Relaxed structures from a DFT study of a Si dangling bond (backed by three O) near the interface of SiO2 on Si(001) (model 2)

They can include metastable forms and reference structures, such as a clean host or a free molecule. Learned potentials proposed many of the starting structures, and made any amorphous part.

A reaction's end (H8NO84Si167, net moment 1 μB), relaxed in r2SCAN:
260
Lattice="12.1738 0 0 0 12.1738 0 0.0833 -0.0539 29.9199" pbc="T T T"
H 12.118 8.186 0.063
Si 9.062 6.955 0.213
Si 7.025 10.749 0.56
Si 4.103 5.25 0.664
O 7.847 7.943 0.664
Si 0.925 0.411 0.827
O 8.593 5.585 0.939
H 3.51 1.231 1.139
Si 10.048 3.009 1.081
O 3.867 6.803 1.055
Si 11.159 7.758 1.095
O 2.038 11.424 1.143
Si 4.896 1.759 1.228
Si 0.013 4.092 1.215
Si 10.903 11.644 1.27
Si 7.312 8.842 1.949
O 2.982 9.101 1.885
Si 6.139 0.058 2.222
Si 8.728 4.59 2.233
Si 1.125 2.337 2.303
Si 4.73 3.763 2.37
Si 3.537 7.651 2.412
Si 9.912 1.156 2.482
Si 12.049 6.065 2.461
Si 10.988 9.654 2.472
Si 2.507 10.565 2.454
Si 6.733 4.272 3.536
Si 5.582 8 3.509
Si 7.923 0.664 3.64
Si 9.028 9.186 3.627
Si 4.345 11.497 3.619
Si 2.95 3.009 3.682
Si 1.791 6.674 3.701
Si 10.269 5.456 3.821
Si 0.632 10.223 3.83
Si 11.638 1.815 3.878
Si 6.124 6.126 4.897
Si 3.672 1.166 4.978
Si 7.303 2.48 4.994
Si 9.635 7.347 5.046
Si 4.934 9.714 5.018
Si 8.488 10.994 5.019
Si 2.387 4.841 5.054
Si 0.043 12.107 5.13
Si 10.967 3.657 5.163
Si 1.219 8.428 5.167
Si 4.287 5.48 6.311
Si 1.889 0.565 6.42
Si 5.482 1.831 6.353
Si 9.106 3.035 6.43
Si 7.851 6.702 6.404
Si 11.498 7.885 6.433
Si 3.099 9.093 6.404
Si 6.701 10.36 6.406
Si 10.331 11.538 6.405
Si 0.613 4.271 6.489
Si 6.094 0.013 7.74
Si 4.879 3.661 7.719
Si 3.678 7.273 7.748
Si 9.736 1.193 7.763
Si 1.247 2.399 7.775
Si 8.494 4.875 7.767
Si 12.139 6.09 7.821
Si 7.277 8.53 7.767
Si 10.934 9.725 7.782
Si 2.481 10.92 7.775
Si 7.92 0.583 9.113
Si 11.58 1.779 9.121
Si 3.065 3.037 9.118
Si 6.684 4.251 9.13
Si 1.831 6.716 9.122
Si 5.465 7.919 9.133
Si 9.105 9.116 9.127
Si 0.618 10.332 9.113
Si 4.292 11.571 9.121
Si 10.312 5.463 9.155
Si 3.669 1.202 10.493
Si 7.29 2.389 10.466
Si 10.937 3.603 10.463
Si 2.443 4.876 10.457
Si 6.098 6.104 10.481
Si 9.721 7.314 10.498
Si 1.223 8.537 10.505
Si 4.874 9.758 10.494
Si 8.525 10.943 10.491
Si 12.191 12.132 10.51
Si 9.115 2.962 11.82
Si 0.595 4.259 11.779
Si 4.273 5.485 11.82
Si 6.7 10.368 11.85
Si 1.858 0.563 11.87
Si 5.489 1.789 11.866
Si 7.907 6.727 11.865
Si 11.543 7.942 11.854
Si 3.045 9.185 11.862
Si 10.36 11.499 11.871
Si 1.241 2.446 13.116
Si 8.494 4.819 13.109
Si 12.124 6.076 13.13
Si 3.68 7.337 13.144
Si 9.71 1.131 13.209
Si 4.915 3.657 13.17
Si 7.353 8.602 13.233
Si 10.978 9.72 13.328
Si 2.431 10.939 13.344
Si 6.041 12.129 13.27
Si 11.604 1.787 14.432
Si 1.794 6.748 14.391
Si 3.075 3.048 14.462
Si 10.274 5.433 14.464
Si 5.512 7.954 14.512
Si 7.877 0.522 14.612
Si 6.738 4.252 14.554
Si 9.139 9.169 14.723
Si 4.266 11.501 14.743
Si 0.603 10.342 14.764
Si 2.559 4.98 15.673
Si 10.98 3.594 15.751
Si 6.349 6.201 15.823
Si 3.647 1.299 15.917
Si 7.404 2.428 15.896
Si 9.402 7.11 15.883
Si 12.159 0.141 15.998
Si 1.143 8.351 15.999
Si 4.845 9.563 16.112
Si 8.496 10.997 16.178
O 7.866 6.652 16.442
Si 0.635 4.444 16.912
Si 4.217 6.039 17.033
Si 5.514 1.99 17.181
Si 9.378 2.638 17.199
Si 11.483 7.245 17.155
Si 10.107 0.308 17.263
Si 1.808 0.895 17.328
Si 3.199 8.225 17.31
Si 6.733 9.957 17.533
O 12.146 5.808 17.56
O 5.316 3.35 18.057
H 2.205 11.938 18.209
O 5.783 0.819 18.27
Si 1.474 2.978 18.491
O 9.216 3.473 18.638
O 11.325 7.907 18.622
Si 4.265 4.406 18.696
O 2.994 8.524 18.921
O 2.894 3.597 19.033
Si 5.909 11.561 18.998
O 10.078 10.14 19.059
Si 7.251 8.434 19.386
Si 10.624 11.635 19.35
O 6.26 7.138 19.53
O 8.814 7.931 19.505
Si 10.273 8.636 19.574
O 4.486 11.217 19.674
O 0.473 2.908 19.767
Si 8.247 0.572 19.909
O 12.154 11.673 19.894
O 4.884 4.936 20.093
Si 8.952 3.306 20.237
O 6.993 11.778 20.224
O 7.933 2.058 20.443
O 9.657 0.05 20.548
Si 2.91 8.303 20.527
H 6.979 9.268 20.579
Si 5.374 6.363 20.668
O 2.374 0.052 20.887
O 1.418 7.841 20.942
O 10.338 2.954 20.976
O 8.253 4.558 20.986
O 4.063 7.26 21.013
O 10.991 8.721 21.011
Si 3.639 11.213 21.047
Si 11.923 2.781 21.196
Si 0.792 12.13 21.234
O 3.145 9.702 21.287
O 0.173 1.339 21.786
O 11.647 6.398 21.84
Si 12.191 7.915 21.753
O 6.294 5.993 21.96
O 0.193 3.893 22.26
Si 7.322 4.776 22.315
O 4.58 11.626 22.282
O 0.664 11.02 22.368
H 9.131 7.408 22.459
O 6.563 3.391 22.699
H 9.041 8.989 22.818
Si 12.004 5.296 22.956
N 8.887 8.061 23.194
O 0.162 8.643 23.198
H 7.89 7.972 23.35
O 8.216 5.168 23.608
Si 12.225 10.209 23.605
O 4.949 1.556 23.732
O 1.134 5.823 23.73
Si 4.592 -0.011 23.801
O 10.705 10.736 23.811
O 10.807 5.237 24.013
Si 6.104 2.623 24.055
O 3.126 11.909 24.44
Si 9.415 4.771 24.632
O 5.688 11.411 24.705
O 7.328 1.831 24.778
O 9.544 3.16 24.77
O 8.184 10.653 24.778
O 0.948 10.491 24.931
O 5.494 3.738 25.044
O 3.241 5.222 24.992
O 5.615 6.353 24.964
O 6.301 8.882 24.979
Si 9.712 11.083 25.043
Si 1.658 5.414 25.188
O 9.659 0.525 25.251
Si 8.81 1.894 25.444
Si 6.72 10.391 25.386
Si 4.747 5.086 25.483
Si 2.381 10.977 25.526
O 0.98 3.985 25.599
Si 6.036 7.596 25.907
O 3.309 9.707 25.909
O 9.2 5.458 26.084
O 1.303 6.622 26.212
O 10.282 10.173 26.246
O 2.922 2.471 26.532
O 0.458 1.558 26.814
Si 1.384 2.914 26.756
O 7.366 7.246 26.752
O 4.837 7.89 26.95
O 2.159 11.761 26.919
O 8.693 2.198 27.027
O 6.688 10.517 27.019
O 4.731 5.131 27.1
H 3.624 2.625 27.172
Si 8.276 6.024 27.283
Si 3.724 8.991 27.311
O 12.015 8.502 27.502
Si 1.088 7.432 27.6
Si 11.121 9.871 27.58
Si 0.894 0.237 27.681
O 7.306 4.807 27.767
O 11.998 11.212 27.851
O 2.416 8.299 27.96
O 5.439 2.902 28.081
O 1.153 3.693 28.137
Si 5.771 4.496 28.147
O 5.5 0.281 28.277
O 4.421 10.041 28.343
Si 5.834 10.856 28.384
O 9.277 0.144 28.505
Si 8.851 1.708 28.542
O 9.153 6.588 28.529
O 0.904 6.275 28.739
O 10.008 9.78 28.781
Si 5.854 1.663 29.055
O 1.25 0.756 29.178
O 7.446 1.799 29.333
Si 1.303 4.784 29.297
O 9.859 2.648 29.389
O 5.481 5.121 29.601
Si 9.39 11.089 29.596
O 2.872 4.724 29.759

A reaction's end (H8NO84Si167, net moment 1 μB), relaxed in r2SCAN:
260
Lattice="12.1738 0 0 0 12.1738 0 0.0833 -0.0539 29.9199" pbc="T T T"
H 12.125 8.191 0.071
Si 9.068 6.956 0.217
Si 7.02 10.749 0.572
Si 4.104 5.247 0.67
O 7.848 7.934 0.676
Si 0.93 0.416 0.831
O 8.609 5.575 0.927
H 3.511 1.234 1.14
Si 10.062 3.013 1.122
O 3.855 6.8 1.054
Si 11.163 7.761 1.101
O 2.039 11.426 1.145
Si 4.896 1.764 1.237
Si 0.024 4.098 1.238
Si 10.905 11.651 1.274
O 2.983 9.103 1.884
Si 7.313 8.84 1.956
Si 6.139 0.062 2.229
Si 8.731 4.6 2.24
Si 1.131 2.337 2.313
Si 4.731 3.765 2.379
Si 3.536 7.652 2.411
Si 9.917 1.153 2.503
Si 12.053 6.074 2.471
Si 10.989 9.659 2.474
Si 2.509 10.566 2.455
Si 6.734 4.278 3.538
Si 5.581 8 3.508
Si 7.923 0.666 3.647
Si 9.028 9.191 3.629
Si 4.345 11.499 3.621
Si 2.954 3.01 3.69
Si 1.795 6.68 3.706
Si 10.27 5.466 3.826
Si 0.634 10.225 3.831
Si 11.645 1.815 3.889
Si 6.123 6.129 4.898
Si 3.673 1.166 4.981
Si 7.304 2.485 4.995
Si 9.635 7.355 5.05
Si 4.934 9.715 5.017
Si 8.486 10.996 5.022
Si 2.387 4.844 5.054
Si 0.047 12.107 5.135
Si 10.967 3.662 5.162
Si 1.22 8.433 5.169
Si 4.287 5.482 6.309
Si 1.891 0.565 6.42
Si 5.483 1.833 6.351
Si 9.107 3.039 6.427
Si 7.85 6.706 6.403
Si 11.498 7.891 6.432
Si 3.1 9.096 6.403
Si 6.699 10.361 6.405
Si 10.331 11.541 6.404
Si 0.613 4.275 6.487
Si 6.093 0.014 7.736
Si 4.877 3.662 7.715
Si 3.677 7.274 7.743
Si 9.735 1.196 7.758
Si 1.245 2.401 7.768
Si 8.494 4.877 7.762
Si 12.138 6.093 7.816
Si 7.275 8.533 7.766
Si 10.934 9.73 7.778
Si 2.482 10.921 7.773
Si 7.918 0.585 9.106
Si 11.579 1.781 9.113
Si 3.062 3.038 9.11
Si 6.683 4.251 9.122
Si 10.312 5.465 9.148
Si 1.829 6.717 9.114
Si 5.461 7.919 9.127
Si 9.105 9.121 9.12
Si 0.618 10.334 9.107
Si 4.29 11.574 9.117
Si 2.436 4.875 10.445
Si 3.664 1.205 10.485
Si 7.287 2.391 10.459
Si 10.937 3.603 10.455
Si 6.095 6.102 10.47
Si 9.722 7.318 10.484
Si 1.221 8.537 10.497
Si 4.869 9.758 10.483
Si 8.524 10.946 10.483
Si 12.192 12.135 10.5
Si 9.114 2.962 11.807
Si 0.594 4.258 11.773
Si 4.266 5.482 11.802
Si 7.907 6.73 11.844
Si 11.542 7.939 11.844
Si 6.695 10.367 11.833
Si 1.854 0.568 11.862
Si 5.483 1.792 11.856
Si 3.04 9.189 11.852
Si 10.363 11.502 11.859
Si 1.24 2.448 13.115
Si 8.497 4.826 13.085
Si 12.118 6.073 13.122
Si 3.676 7.334 13.121
Si 9.712 1.133 13.195
Si 4.903 3.66 13.159
Si 7.348 8.599 13.209
Si 6.032 12.126 13.249
Si 10.978 9.72 13.31
Si 2.425 10.945 13.334
Si 11.599 1.796 14.43
Si 1.793 6.747 14.37
Si 3.072 3.048 14.467
Si 6.737 4.265 14.517
Si 10.269 5.427 14.457
Si 5.506 7.948 14.483
Si 7.873 0.51 14.579
Si 9.136 9.161 14.691
Si 4.26 11.505 14.729
Si 0.597 10.344 14.753
Si 2.547 4.988 15.666
Si 7.403 2.435 15.829
Si 10.969 3.596 15.761
Si 6.346 6.203 15.801
Si 3.651 1.297 15.922
Si 9.398 7.111 15.864
Si 12.155 0.145 15.992
Si 1.143 8.35 15.974
Si 4.835 9.556 16.075
Si 8.488 10.977 16.137
O 7.86 6.655 16.422
Si 0.619 4.474 16.917
Si 4.218 6.041 17.015
Si 5.547 2 17.148
Si 11.476 7.273 17.134
Si 10.11 0.274 17.218
Si 9.348 2.601 17.17
Si 1.8 0.903 17.325
Si 3.198 8.223 17.283
Si 6.722 9.93 17.479
O 12.128 5.837 17.576
O 5.339 3.356 18.026
O 5.93 0.846 18.21
H 2.194 11.948 18.207
Si 1.476 2.998 18.477
O 9.117 3.371 18.627
O 11.318 8.02 18.561
Si 4.283 4.401 18.671
O 2.999 8.531 18.892
Si 6.024 11.587 18.93
O 2.916 3.586 18.995
O 9.97 10.175 19.136
Si 7.246 8.409 19.337
O 8.808 7.901 19.448
Si 10.549 11.669 19.363
O 6.251 7.115 19.49
Si 10.241 8.655 19.558
O 4.604 11.338 19.676
O 0.498 2.973 19.767
O 12.12 11.688 19.828
O 7.24 11.66 19.99
O 4.89 4.917 20.079
Si 8.913 3.218 20.232
O 7.923 1.982 20.524
Si 2.937 8.321 20.5
H 6.976 9.229 20.542
O 9.716 0.125 20.598
Si 5.378 6.348 20.643
O 2.374 0.012 20.817
Si 8.147 0.434 20.92
O 10.345 2.94 20.92
O 1.433 7.924 20.945
O 8.242 4.502 20.968
O 4.058 7.239 20.98
O 10.961 8.683 20.996
Si 3.695 11.249 21.003
Si 11.925 2.782 21.174
O 3.26 9.717 21.229
Si 0.788 12.112 21.16
O 0.215 1.337 21.728
Si 12.191 7.928 21.733
O 11.712 6.39 21.818
O 6.307 5.988 21.933
O 0.153 3.867 22.286
Si 7.341 4.78 22.301
O 0.634 11.006 22.305
O 4.573 11.678 22.28
N 7.663 0.111 22.491
O 6.589 3.408 22.749
H 7.505 11.319 22.729
H 10.115 1.372 22.955
Si 12.017 5.295 22.952
O 0.112 8.654 23.19
H 8.05 0.599 23.278
O 8.249 5.207 23.582
Si 12.218 10.231 23.576
O 1.148 5.803 23.737
Si 4.619 0.01 23.806
O 4.958 1.58 23.79
O 10.707 10.774 23.832
O 10.816 5.29 24.016
Si 6.113 2.647 24.099
O 3.157 11.917 24.453
Si 9.426 4.799 24.626
O 5.717 11.416 24.705
O 9.563 3.19 24.799
O 8.207 10.614 24.841
O 7.339 1.885 24.866
O 0.966 10.51 24.885
O 3.232 5.218 25.032
O 5.599 6.366 24.979
O 6.295 8.891 24.987
O 5.494 3.758 25.084
Si 9.726 11.095 25.079
Si 1.648 5.407 25.206
O 9.63 0.536 25.312
Si 6.719 10.388 25.418
Si 8.831 1.94 25.508
Si 4.74 5.101 25.513
Si 2.389 10.983 25.514
O 0.968 3.978 25.617
Si 6.03 7.608 25.914
O 3.302 9.705 25.912
O 9.198 5.498 26.072
O 1.28 6.618 26.223
O 10.319 10.172 26.259
O 2.908 2.458 26.57
O 0.445 1.553 26.827
Si 1.37 2.91 26.776
O 7.368 7.265 26.751
O 2.148 11.756 26.911
O 4.842 7.907 26.969
O 6.677 10.516 27.045
O 8.744 2.255 27.082
O 4.731 5.153 27.131
H 3.615 2.654 27.193
Si 8.277 6.043 27.285
Si 3.718 9.001 27.319
O 12.015 8.497 27.526
Si 1.089 7.426 27.615
Si 11.132 9.87 27.609
Si 0.899 0.235 27.691
O 7.311 4.825 27.768
O 12.007 11.209 27.887
O 2.416 8.297 27.965
O 5.455 2.913 28.089
O 1.128 3.692 28.155
Si 5.78 4.509 28.162
O 5.508 0.292 28.292
O 4.402 10.059 28.352
Si 5.822 10.863 28.407
O 9.27 0.151 28.517
O 9.157 6.605 28.528
Si 8.867 1.72 28.585
O 0.914 6.274 28.758
O 10.001 9.785 28.792
Si 5.861 1.675 29.068
O 1.266 0.761 29.183
Si 1.308 4.78 29.313
O 7.452 1.814 29.356
O 9.881 2.643 29.433
O 5.495 5.123 29.622
Si 9.383 11.094 29.609
O 2.883 4.71 29.753

A reaction's end (H8NO84Si167, net moment 1 μB), relaxed in r2SCAN:
260
Lattice="12.1738 0 0 0 12.1738 0 0.0833 -0.0539 29.9199" pbc="T T T"
H 12.119 8.184 0.061
Si 9.062 6.954 0.213
Si 7.026 10.749 0.561
Si 4.103 5.25 0.664
O 7.847 7.942 0.664
Si 0.925 0.411 0.827
O 8.593 5.585 0.939
H 3.51 1.231 1.138
Si 10.049 3.009 1.081
O 3.868 6.803 1.055
Si 11.159 7.757 1.094
O 2.038 11.424 1.143
Si 4.896 1.759 1.228
Si 0.014 4.092 1.215
Si 10.904 11.644 1.27
Si 7.313 8.841 1.949
O 2.982 9.101 1.885
Si 6.139 0.058 2.222
Si 8.728 4.59 2.233
Si 1.125 2.337 2.304
Si 4.73 3.763 2.37
Si 3.537 7.651 2.412
Si 9.912 1.156 2.483
Si 12.049 6.065 2.46
Si 10.988 9.653 2.471
Si 2.507 10.565 2.454
Si 6.733 4.272 3.536
Si 5.582 8 3.509
Si 7.923 0.664 3.64
Si 9.028 9.186 3.627
Si 4.345 11.497 3.619
Si 2.951 3.009 3.682
Si 1.791 6.674 3.7
Si 10.27 5.455 3.821
Si 0.632 10.222 3.83
Si 11.638 1.815 3.878
Si 6.124 6.125 4.898
Si 3.671 1.166 4.978
Si 7.303 2.48 4.994
Si 9.635 7.346 5.046
Si 4.934 9.714 5.018
Si 8.487 10.994 5.019
Si 2.386 4.841 5.054
Si 0.043 12.107 5.13
Si 10.967 3.656 5.163
Si 1.219 8.428 5.167
Si 4.287 5.48 6.311
Si 1.889 0.565 6.42
Si 5.482 1.83 6.353
Si 9.106 3.035 6.43
Si 7.851 6.702 6.404
Si 11.498 7.885 6.433
Si 3.099 9.093 6.404
Si 6.7 10.36 6.406
Si 10.331 11.538 6.405
Si 0.613 4.271 6.489
Si 6.093 0.012 7.74
Si 4.878 3.66 7.72
Si 3.678 7.273 7.748
Si 9.736 1.193 7.763
Si 1.246 2.399 7.775
Si 8.494 4.875 7.767
Si 12.139 6.089 7.821
Si 7.277 8.53 7.768
Si 10.933 9.725 7.782
Si 2.48 10.92 7.775
Si 7.92 0.582 9.112
Si 11.579 1.779 9.121
Si 3.065 3.037 9.118
Si 6.683 4.251 9.13
Si 1.831 6.715 9.122
Si 5.465 7.918 9.134
Si 9.105 9.115 9.127
Si 0.617 10.332 9.113
Si 4.291 11.57 9.122
Si 10.312 5.463 9.155
Si 3.669 1.202 10.493
Si 7.29 2.389 10.466
Si 10.936 3.602 10.463
Si 2.442 4.876 10.457
Si 6.097 6.103 10.482
Si 9.721 7.314 10.498
Si 1.223 8.536 10.506
Si 4.873 9.757 10.494
Si 8.525 10.942 10.491
Si 12.191 12.132 10.51
Si 9.114 2.961 11.82
Si 0.595 4.259 11.779
Si 4.272 5.485 11.82
Si 6.7 10.367 11.85
Si 1.858 0.562 11.87
Si 5.489 1.788 11.866
Si 7.906 6.727 11.866
Si 11.542 7.942 11.854
Si 3.045 9.185 11.862
Si 10.36 11.498 11.871
Si 1.241 2.446 13.116
Si 8.494 4.819 13.109
Si 12.124 6.076 13.13
Si 3.679 7.337 13.145
Si 9.71 1.131 13.209
Si 4.915 3.656 13.17
Si 7.352 8.602 13.233
Si 10.978 9.72 13.328
Si 2.43 10.938 13.344
Si 6.04 12.128 13.27
Si 11.604 1.786 14.432
Si 1.792 6.747 14.393
Si 3.075 3.047 14.462
Si 10.274 5.433 14.463
Si 5.511 7.953 14.512
Si 7.876 0.521 14.612
Si 6.738 4.251 14.554
Si 9.139 9.169 14.723
Si 4.266 11.501 14.743
Si 0.602 10.34 14.765
Si 10.98 3.593 15.749
Si 2.559 4.979 15.672
Si 6.349 6.201 15.823
Si 3.647 1.298 15.917
Si 7.404 2.428 15.895
Si 9.402 7.11 15.883
Si 12.158 0.141 15.998
Si 1.141 8.35 16.002
Si 4.844 9.563 16.112
Si 8.496 10.997 16.178
O 7.865 6.651 16.443
Si 0.636 4.441 16.91
Si 4.216 6.039 17.033
Si 5.515 1.99 17.181
Si 9.378 2.638 17.198
Si 11.482 7.241 17.158
Si 10.106 0.309 17.263
Si 1.808 0.893 17.328
Si 3.199 8.224 17.311
Si 6.732 9.957 17.532
O 12.147 5.804 17.557
O 5.316 3.35 18.057
H 2.207 11.935 18.207
O 5.785 0.82 18.27
Si 1.474 2.976 18.49
O 9.216 3.472 18.638
O 11.32 7.893 18.63
Si 4.264 4.405 18.695
O 2.995 8.525 18.921
O 2.894 3.595 19.032
O 10.092 10.138 19.048
Si 5.911 11.561 18.998
Si 10.63 11.634 19.348
Si 7.247 8.437 19.388
O 6.26 7.136 19.529
O 8.81 7.94 19.513
Si 10.274 8.636 19.576
O 4.488 11.218 19.675
O 0.473 2.907 19.765
Si 8.251 0.568 19.906
O 12.159 11.677 19.894
O 4.882 4.936 20.093
Si 8.953 3.304 20.236
O 6.997 11.775 20.222
O 7.937 2.054 20.442
O 9.659 0.043 20.547
Si 2.911 8.304 20.527
H 6.964 9.27 20.58
Si 5.374 6.363 20.668
O 2.377 0.054 20.89
O 1.419 7.843 20.944
O 10.339 2.952 20.976
O 8.253 4.555 20.986
O 4.064 7.26 21.014
O 10.993 8.727 21.013
Si 3.642 11.214 21.048
Si 11.925 2.782 21.195
Si 0.795 12.133 21.235
O 3.146 9.703 21.288
O 0.176 1.341 21.788
O 11.646 6.403 21.84
Si 12.191 7.919 21.753
O 6.294 5.992 21.959
O 0.194 3.897 22.256
Si 7.322 4.774 22.314
O 4.583 11.625 22.283
O 0.665 11.021 22.368
H 9.145 7.411 22.465
O 6.563 3.39 22.698
H 9.04 8.992 22.823
Si 12.004 5.298 22.954
N 8.892 8.063 23.198
O 0.163 8.646 23.2
H 7.895 7.964 23.35
O 8.215 5.167 23.608
Si 12.226 10.212 23.606
O 4.949 1.556 23.733
O 1.132 5.826 23.731
Si 4.594 -0.011 23.803
O 10.706 10.739 23.811
O 10.806 5.238 24.011
Si 6.104 2.623 24.055
O 3.126 11.909 24.44
Si 9.415 4.771 24.631
O 5.689 11.413 24.708
O 7.329 1.832 24.779
O 9.545 3.16 24.77
O 8.185 10.653 24.778
O 0.948 10.494 24.932
O 5.494 3.739 25.043
O 3.24 5.223 24.991
O 5.614 6.354 24.963
O 6.301 8.883 24.979
Si 9.713 11.083 25.043
Si 1.658 5.415 25.188
O 9.658 0.526 25.252
Si 8.811 1.895 25.444
Si 6.721 10.391 25.387
Si 4.747 5.087 25.482
Si 2.381 10.979 25.526
O 0.98 3.986 25.598
Si 6.036 7.596 25.907
O 3.308 9.708 25.91
O 9.2 5.458 26.083
O 1.304 6.623 26.213
O 10.282 10.174 26.247
O 2.922 2.474 26.53
O 0.458 1.56 26.814
Si 1.384 2.915 26.755
O 7.365 7.245 26.752
O 4.837 7.89 26.95
O 2.16 11.764 26.919
O 8.693 2.199 27.027
O 6.689 10.516 27.02
O 4.731 5.132 27.1
H 3.625 2.62 27.172
Si 8.276 6.023 27.283
Si 3.724 8.991 27.311
O 12.016 8.503 27.502
Si 1.089 7.432 27.601
Si 11.122 9.872 27.581
Si 0.894 0.238 27.681
O 7.306 4.806 27.766
O 11.999 11.213 27.852
O 2.417 8.3 27.962
O 5.438 2.901 28.081
O 1.152 3.694 28.137
Si 5.77 4.496 28.146
O 5.501 0.281 28.278
O 4.421 10.041 28.343
Si 5.835 10.855 28.385
O 9.276 0.145 28.506
Si 8.851 1.708 28.542
O 9.153 6.587 28.529
O 0.904 6.276 28.74
O 10.008 9.781 28.781
Si 5.854 1.663 29.055
O 1.251 0.757 29.178
O 7.446 1.801 29.333
Si 1.304 4.784 29.297
O 9.86 2.648 29.39
O 5.481 5.12 29.601
Si 9.39 11.089 29.596
O 2.872 4.725 29.759
